Relaxed crystal structures

CdGaPS (R3m), relaxed in r2SCANh:
{"group": "R3m", "cell": {"a": 3.942, "c": 19.969}, "sites": [["Cd", "3a", 0, 0, 0], ["Ga", "3a", 0, 0, 0.4949], ["P", "3a", 0, 0, 0.1261], ["S", "3a", 0, 0, 0.6112]]}

Cd8Ga7SbP8S8 (P1), relaxed in r2SCANh:
{"group": "P1", "cell": {"a": 9.091, "b": 9.099, "c": 10.466, "alpha": 114.4, "beta": 104.38, "gamma": 70.19}, "sites": [["Cd", "1a", 0.1254, 0.8754, 0.6252], ["Cd", "1a", 0.6471, 0.3877, 0.1403], ["Cd", "1a", -0.0031, -0.0001, 0.0039], ["Cd", "1a", 0.508, 0.5124, 0.5072], ["Cd", "1a", 0.8781, 0.1362, 0.3797], ["Cd", "1a", 0.3849, 0.6547, 0.8781], ["Cd", "1a", 0.7429, 0.2599, 0.7515], ["Cd", "1a", 0.2563, 0.7805, 0.2712], ["Sb", "1a", 0.198, 0.3325, 0.9516], ["Ga", "1a", 0.6872, 0.818, 0.4409], ["Ga", "1a", 0.0635, 0.4409, 0.3186], ["Ga", "1a", 0.5636, 0.9442, 0.8143], ["Ga", "1a", 0.9322, 0.5654, 0.688], ["Ga", "1a", 0.4365, 0.0668, 0.1925], ["Ga", "1a", 0.807, 0.6928, 0.0671], ["Ga", "1a", 0.3092, 0.1966, 0.5663], ["P", "1a", 0.3013, 0.0745, 0.7289], ["P", "1a", 0.8119, 0.5937, 0.2472], ["P", "1a", 0.1694, 0.2008, 0.1225], ["P", "1a", 0.6776, 0.7177, 0.6162], ["P", "1a", 0.0501, 0.3401, 0.4921], ["P", "1a", 0.5568, 0.8526, 0.9929], ["P", "1a", 0.9076, 0.4672, 0.8601], ["P", "1a", 0.4319, 0.9763, 0.3747], ["S", "1a", 0.3936, 0.5643, 0.0712], ["S", "1a", 0.8444, 1.0055, 0.5409], ["S", "1a", 0.2244, 0.6228, 0.412], ["S", "1a", 0.7173, 0.1332, 0.9158], ["S", "1a", 0.0926, 0.7494, 0.7892], ["S", "1a", 0.5932, 0.2558, 0.2903], ["S", "1a", 0.97, 0.8737, 0.1683], ["S", "1a", 0.4613, 0.3871, 0.6674]]}

Cd7Ga8SnP8S8 (P1), relaxed in r2SCANh:
{"group": "P1", "cell": {"a": 9.13, "b": 9.024, "c": 10.425, "alpha": 115.62, "beta": 104.49, "gamma": 70.13}, "sites": [["Sn", "1a", 0.0843, 0.92, 0.6695], ["Cd", "1a", 0.6246, 0.3731, 0.1247], ["Cd", "1a", 0.0105, 0.0004, 0.0071], ["Cd", "1a", 0.487, 0.5197, 0.5074], ["Cd", "1a", 0.867, 0.1349, 0.3685], ["Cd", "1a", 0.3837, 0.624, 0.8876], ["Cd", "1a", 0.7454, 0.2467, 0.7477], ["Cd", "1a", 0.2378, 0.7602, 0.2648], ["Ga", "1a", 0.1887, 0.3041, 0.9327], ["Ga", "1a", 0.671, 0.7992, 0.4251], ["Ga", "1a", 0.0542, 0.4373, 0.3148], ["Ga", "1a", 0.5668, 0.9305, 0.8097], ["Ga", "1a", 0.9284, 0.5424, 0.6825], ["Ga", "1a", 0.4326, 0.057, 0.1849], ["Ga", "1a", 0.8059, 0.676, 0.0561], ["Ga", "1a", 0.3128, 0.1832, 0.5594], ["P", "1a", 0.32, 0.0835, 0.7356], ["P", "1a", 0.7985, 0.5747, 0.2311], ["P", "1a", 0.1785, 0.2102, 0.1135], ["P", "1a", 0.6778, 0.7021, 0.6078], ["P", "1a", 0.052, 0.3245, 0.4832], ["P", "1a", 0.5521, 0.8306, 0.9845], ["P", "1a", 0.9249, 0.4433, 0.8581], ["P", "1a", 0.4183, 0.9529, 0.3559], ["S", "1a", 0.3398, 0.4993, 0.0476], ["S", "1a", 0.813, 0.9967, 0.5123], ["S", "1a", 0.1955, 0.6509, 0.4393], ["S", "1a", 0.7285, 0.1134, 0.9119], ["S", "1a", 0.0956, 0.7169, 0.7966], ["S", "1a", 0.5811, 0.2549, 0.2889], ["S", "1a", 0.9617, 0.8664, 0.158], ["S", "1a", 0.4663, 0.3753, 0.6602]]}

Cd8Ga8P8OS7 (P1), relaxed in r2SCANh:
{"group": "P1", "cell": {"a": 8.88, "b": 8.879, "c": 10.362, "alpha": 114.62, "beta": 104.51, "gamma": 71.38}, "sites": [["Cd", "1a", 0.1254, 0.8754, 0.6252], ["Cd", "1a", 0.5901, 0.387, 0.1147], ["Cd", "1a", -0.0041, 0.0075, -0.0039], ["Cd", "1a", 0.4933, 0.4968, 0.502], ["Cd", "1a", 0.873, 0.121, 0.3682], ["Cd", "1a", 0.3687, 0.6067, 0.8893], ["Cd", "1a", 0.756, 0.2462, 0.7512], ["Cd", "1a", 0.2557, 0.7198, 0.2236], ["Ga", "1a", 0.1978, 0.3268, 0.9441], ["Ga", "1a", 0.6761, 0.8006, 0.4294], ["Ga", "1a", 0.0493, 0.4269, 0.3049], ["Ga", "1a", 0.5498, 0.9243, 0.8056], ["Ga", "1a", 0.9278, 0.5537, 0.6823], ["Ga", "1a", 0.4266, 0.0517, 0.1812], ["Ga", "1a", 0.8016, 0.6786, 0.0553], ["Ga", "1a", 0.3031, 0.172, 0.5541], ["P", "1a", 0.2967, 0.0864, 0.7397], ["P", "1a", 0.7882, 0.5755, 0.2291], ["P", "1a", 0.1747, 0.2111, 0.1081], ["P", "1a", 0.6699, 0.7024, 0.6083], ["P", "1a", 0.0465, 0.3287, 0.484], ["P", "1a", 0.5405, 0.8218, 0.9828], ["P", "1a", 0.9296, 0.4556, 0.8627], ["P", "1a", 0.4174, 0.9449, 0.3529], ["O", "1a", 0.3309, 0.4837, 0.0286], ["S", "1a", 0.8384, 0.9907, 0.5314], ["S", "1a", 0.2109, 0.619, 0.4034], ["S", "1a", 0.7059, 0.1216, 0.9124], ["S", "1a", 0.0932, 0.7407, 0.7863], ["S", "1a", 0.5855, 0.2448, 0.281], ["S", "1a", 0.9689, 0.8635, 0.1535], ["S", "1a", 0.4649, 0.3641, 0.6641]]}

Cd8Ga8BiP7S8 (P1), relaxed in r2SCANh:
{"group": "P1", "cell": {"a": 9.05, "b": 9.052, "c": 10.552, "alpha": 114.61, "beta": 104.49, "gamma": 71.34}, "sites": [["Cd", "1a", 0.1254, 0.8754, 0.6252], ["Cd", "1a", 0.6471, 0.4022, 0.1374], ["Cd", "1a", 0.0292, 0.0268, 0.016], ["Cd", "1a", 0.5249, 0.5316, 0.5124], ["Cd", "1a", 0.8996, 0.1529, 0.388], ["Cd", "1a", 0.4009, 0.6518, 0.8886], ["Cd", "1a", 0.7735, 0.2766, 0.7653], ["Cd", "1a", 0.2711, 0.7849, 0.2668], ["Ga", "1a", 0.1937, 0.3522, 0.9644], ["Ga", "1a", 0.7014, 0.8328, 0.4448], ["Ga", "1a", 0.0748, 0.4574, 0.3215], ["Ga", "1a", 0.6031, 0.9427, 0.8264], ["Ga", "1a", 0.957, 0.5755, 0.6981], ["Ga", "1a", 0.4571, 0.0843, 0.1939], ["Ga", "1a", 0.8268, 0.71, 0.0764], ["Ga", "1a", 0.3318, 0.2158, 0.5559], ["Bi", "1a", 0.316, 0.1, 0.7446], ["P", "1a", 0.8205, 0.6084, 0.2497], ["P", "1a", 0.1969, 0.2358, 0.1301], ["P", "1a", 0.7061, 0.7279, 0.6223], ["P", "1a", 0.0711, 0.36, 0.4971], ["P", "1a", 0.5758, 0.8563, 1.0014], ["P", "1a", 0.9406, 0.4882, 0.8793], ["P", "1a", 0.4486, 0.9843, 0.3675], ["S", "1a", 0.364, 0.5295, 0.0544], ["S", "1a", 0.8553, 1.0246, 0.5458], ["S", "1a", 0.24, 0.6393, 0.4169], ["S", "1a", 0.7477, 0.1452, 0.9272], ["S", "1a", 0.1141, 0.7645, 0.8036], ["S", "1a", 0.6161, 0.2732, 0.2988], ["S", "1a", 0.9884, 0.8975, 0.1749], ["S", "1a", 0.4929, 0.4018, 0.6719]]}

HgCd7Ga8P8S8 (P1), relaxed in r2SCANh:
{"group": "P1", "cell": {"a": 8.981, "b": 8.978, "c": 10.426, "alpha": 114.5, "beta": 104.46, "gamma": 70.97}, "sites": [["Hg", "1a", 0.1377, 0.8886, 0.6326], ["Cd", "1a", 0.6254, 0.375, 0.1254], ["Cd", "1a", 0.0019, -0.0014, -0.001], ["Cd", "1a", 0.4985, 0.5011, 0.4995], ["Cd", "1a", 0.8755, 0.1235, 0.3754], ["Cd", "1a", 0.3737, 0.6263, 0.8744], ["Cd", "1a", 0.752, 0.2482, 0.7487], ["Cd", "1a", 0.2495, 0.7507, 0.2519], ["Ga", "1a", 0.1799, 0.3081, 0.936], ["Ga", "1a", 0.6815, 0.8046, 0.4335], ["Ga", "1a", 0.055, 0.4301, 0.3086], ["Ga", "1a", 0.5595, 0.9283, 0.8093], ["Ga", "1a", 0.9309, 0.5547, 0.6827], ["Ga", "1a", 0.4309, 0.0549, 0.1833], ["Ga", "1a", 0.8055, 0.6793, 0.0581], ["Ga", "1a", 0.3064, 0.1815, 0.5564], ["P", "1a", 0.3044, 0.0871, 0.7392], ["P", "1a", 0.7982, 0.5801, 0.2353], ["P", "1a", 0.1736, 0.2055, 0.1109], ["P", "1a", 0.6734, 0.7046, 0.61], ["P", "1a", 0.0479, 0.3296, 0.4851], ["P", "1a", 0.5484, 0.8302, 0.9855], ["P", "1a", 0.9233, 0.4554, 0.8601], ["P", "1a", 0.4239, 0.955, 0.3603], ["S", "1a", 0.3408, 0.4949, 0.0358], ["S", "1a", 0.8425, 0.9909, 0.535], ["S", "1a", 0.2136, 0.6193, 0.4111], ["S", "1a", 0.7168, 0.1187, 0.9103], ["S", "1a", 0.0899, 0.7433, 0.7827], ["S", "1a", 0.5908, 0.2433, 0.2853], ["S", "1a", 0.9654, 0.868, 0.1592], ["S", "1a", 0.4667, 0.3689, 0.6603]]}

Cd8Ga8AsP7S8 (P1), relaxed in r2SCANh:
{"group": "P1", "cell": {"a": 8.995, "b": 8.995, "c": 10.46, "alpha": 114.55, "beta": 104.46, "gamma": 71.12}, "sites": [["Cd", "1a", 0.1254, 0.8754, 0.6252], ["Cd", "1a", 0.6306, 0.382, 0.1282], ["Cd", "1a", 0.0074, 0.0069, 0.0042], ["Cd", "1a", 0.5064, 0.5081, 0.5032], ["Cd", "1a", 0.8813, 0.1322, 0.3784], ["Cd", "1a", 0.3816, 0.6319, 0.8785], ["Cd", "1a", 0.756, 0.2568, 0.754], ["Cd", "1a", 0.2554, 0.7589, 0.2543], ["Ga", "1a", 0.1835, 0.3169, 0.9413], ["Ga", "1a", 0.6858, 0.8118, 0.4361], ["Ga", "1a", 0.0603, 0.4367, 0.3115], ["Ga", "1a", 0.5678, 0.9326, 0.8129], ["Ga", "1a", 0.9372, 0.56, 0.6869], ["Ga", "1a", 0.4372, 0.0621, 0.1859], ["Ga", "1a", 0.8109, 0.6873, 0.0627], ["Ga", "1a", 0.312, 0.1889, 0.5572], ["As", "1a", 0.3032, 0.0857, 0.7379], ["P", "1a", 0.804, 0.5875, 0.2391], ["P", "1a", 0.1793, 0.213, 0.1155], ["P", "1a", 0.6816, 0.7111, 0.6134], ["P", "1a", 0.054, 0.338, 0.4884], ["P", "1a", 0.5553, 0.8369, 0.9896], ["P", "1a", 0.9277, 0.4637, 0.8652], ["P", "1a", 0.4298, 0.9626, 0.3623], ["S", "1a", 0.3464, 0.5025, 0.0398], ["S", "1a", 0.8441, 1.0014, 0.5377], ["S", "1a", 0.2218, 0.6236, 0.4116], ["S", "1a", 0.7236, 0.1252, 0.9144], ["S", "1a", 0.0964, 0.7488, 0.7898], ["S", "1a", 0.5969, 0.251, 0.2885], ["S", "1a", 0.9713, 0.8758, 0.1638], ["S", "1a", 0.4724, 0.3769, 0.663]]}

ScCd8Ga7P8S8 (P1), relaxed in r2SCANh:
{"group": "P1", "cell": {"a": 9.017, "b": 9.013, "c": 10.518, "alpha": 114.63, "beta": 104.56, "gamma": 71.38}, "sites": [["Cd", "1a", 0.1254, 0.8754, 0.6252], ["Cd", "1a", 0.6319, 0.3768, 0.1297], ["Cd", "1a", -0.0012, 0.0006, 0.0038], ["Cd", "1a", 0.5007, 0.5038, 0.5017], ["Cd", "1a", 0.8744, 0.1295, 0.3783], ["Cd", "1a", 0.3762, 0.6336, 0.874], ["Cd", "1a", 0.7459, 0.2548, 0.751], ["Cd", "1a", 0.2486, 0.7598, 0.2575], ["Sc", "1a", 0.1846, 0.3133, 0.9383], ["Ga", "1a", 0.6822, 0.8086, 0.4357], ["Ga", "1a", 0.0547, 0.4329, 0.3155], ["Ga", "1a", 0.56, 0.93, 0.8068], ["Ga", "1a", 0.928, 0.5603, 0.6851], ["Ga", "1a", 0.4305, 0.0581, 0.1875], ["Ga", "1a", 0.7994, 0.6875, 0.0614], ["Ga", "1a", 0.3075, 0.1807, 0.5564], ["P", "1a", 0.3068, 0.0724, 0.7267], ["P", "1a", 0.8008, 0.5856, 0.2396], ["P", "1a", 0.1723, 0.2054, 0.1241], ["P", "1a", 0.6757, 0.7081, 0.6102], ["P", "1a", 0.0485, 0.3347, 0.4917], ["P", "1a", 0.5469, 0.8405, 0.9883], ["P", "1a", 0.9088, 0.4701, 0.861], ["P", "1a", 0.4277, 0.9586, 0.3627], ["S", "1a", 0.3513, 0.5101, 0.0435], ["S", "1a", 0.8418, 0.9986, 0.5389], ["S", "1a", 0.2167, 0.6203, 0.4116], ["S", "1a", 0.717, 0.1229, 0.9121], ["S", "1a", 0.0902, 0.7486, 0.7879], ["S", "1a", 0.5911, 0.2479, 0.2876], ["S", "1a", 0.9646, 0.8722, 0.1648], ["S", "1a", 0.4634, 0.3742, 0.6613]]}

Cd8Ga7AlP8S8 (P1), relaxed in r2SCANh:
{"group": "P1", "cell": {"a": 8.976, "b": 8.974, "c": 10.433, "alpha": 114.53, "beta": 104.48, "gamma": 71.08}, "sites": [["Cd", "1a", 0.1254, 0.8754, 0.6252], ["Cd", "1a", 0.6263, 0.3738, 0.1249], ["Cd", "1a", 0.0006, 0.0003, -0.0002], ["Cd", "1a", 0.5002, 0.4997, 0.4997], ["Cd", "1a", 0.8751, 0.1247, 0.3748], ["Cd", "1a", 0.3751, 0.6248, 0.8737], ["Cd", "1a", 0.751, 0.25, 0.75], ["Cd", "1a", 0.2493, 0.7506, 0.2505], ["Al", "1a", 0.1834, 0.3077, 0.9348], ["Ga", "1a", 0.6805, 0.8041, 0.4328], ["Ga", "1a", 0.0555, 0.4288, 0.308], ["Ga", "1a", 0.5553, 0.9289, 0.8073], ["Ga", "1a", 0.9301, 0.5542, 0.6829], ["Ga", "1a", 0.4299, 0.0541, 0.1828], ["Ga", "1a", 0.8051, 0.6792, 0.0574], ["Ga", "1a", 0.3056, 0.1787, 0.5577], ["P", "1a", 0.2985, 0.081, 0.7359], ["P", "1a", 0.7985, 0.5801, 0.2351], ["P", "1a", 0.1737, 0.2058, 0.1101], ["P", "1a", 0.6736, 0.7049, 0.61], ["P", "1a", 0.0485, 0.33, 0.4854], ["P", "1a", 0.5482, 0.8303, 0.9852], ["P", "1a", 0.9244, 0.4552, 0.8606], ["P", "1a", 0.4236, 0.9548, 0.36], ["S", "1a", 0.3404, 0.4929, 0.0345], ["S", "1a", 0.8406, 0.993, 0.5347], ["S", "1a", 0.2154, 0.6182, 0.4099], ["S", "1a", 0.7157, 0.1179, 0.9094], ["S", "1a", 0.0904, 0.7433, 0.7847], ["S", "1a", 0.5904, 0.2429, 0.2846], ["S", "1a", 0.9653, 0.8683, 0.1594], ["S", "1a", 0.466, 0.3676, 0.6595]]}

MgCd7Ga8P8S8 (P1), relaxed in r2SCANh:
{"group": "P1", "cell": {"a": 8.961, "b": 8.958, "c": 10.413, "alpha": 114.52, "beta": 104.47, "gamma": 71.05}, "sites": [["Mg", "1a", 0.1158, 0.8638, 0.6192], ["Cd", "1a", 0.6253, 0.375, 0.125], ["Cd", "1a", 0, 0.0005, -0.0009], ["Cd", "1a", 0.4994, 0.5005, 0.5014], ["Cd", "1a", 0.8758, 0.1248, 0.3755], ["Cd", "1a", 0.3753, 0.625, 0.8751], ["Cd", "1a", 0.7513, 0.2495, 0.7497], ["Cd", "1a", 0.2511, 0.7494, 0.2507], ["Ga", "1a", 0.1812, 0.3015, 0.9308], ["Ga", "1a", 0.681, 0.8043, 0.4334], ["Ga", "1a", 0.056, 0.4299, 0.3086], ["Ga", "1a", 0.5521, 0.9304, 0.8072], ["Ga", "1a", 0.9308, 0.555, 0.6832], ["Ga", "1a", 0.4306, 0.0544, 0.1835], ["Ga", "1a", 0.8058, 0.6798, 0.058], ["Ga", "1a", 0.3049, 0.1773, 0.5598], ["P", "1a", 0.2921, 0.0728, 0.7318], ["P", "1a", 0.7989, 0.5804, 0.2355], ["P", "1a", 0.1738, 0.206, 0.1109], ["P", "1a", 0.6734, 0.7055, 0.6109], ["P", "1a", 0.0491, 0.3303, 0.4858], ["P", "1a", 0.5486, 0.8305, 0.9856], ["P", "1a", 0.9242, 0.4556, 0.8605], ["P", "1a", 0.4242, 0.9554, 0.3611], ["S", "1a", 0.34, 0.4928, 0.0346], ["S", "1a", 0.8465, 0.99, 0.5364], ["S", "1a", 0.2135, 0.6233, 0.4145], ["S", "1a", 0.7143, 0.1182, 0.9093], ["S", "1a", 0.0912, 0.7456, 0.7814], ["S", "1a", 0.5906, 0.244, 0.2861], ["S", "1a", 0.9664, 0.8685, 0.1594], ["S", "1a", 0.4658, 0.3665, 0.6603]]}
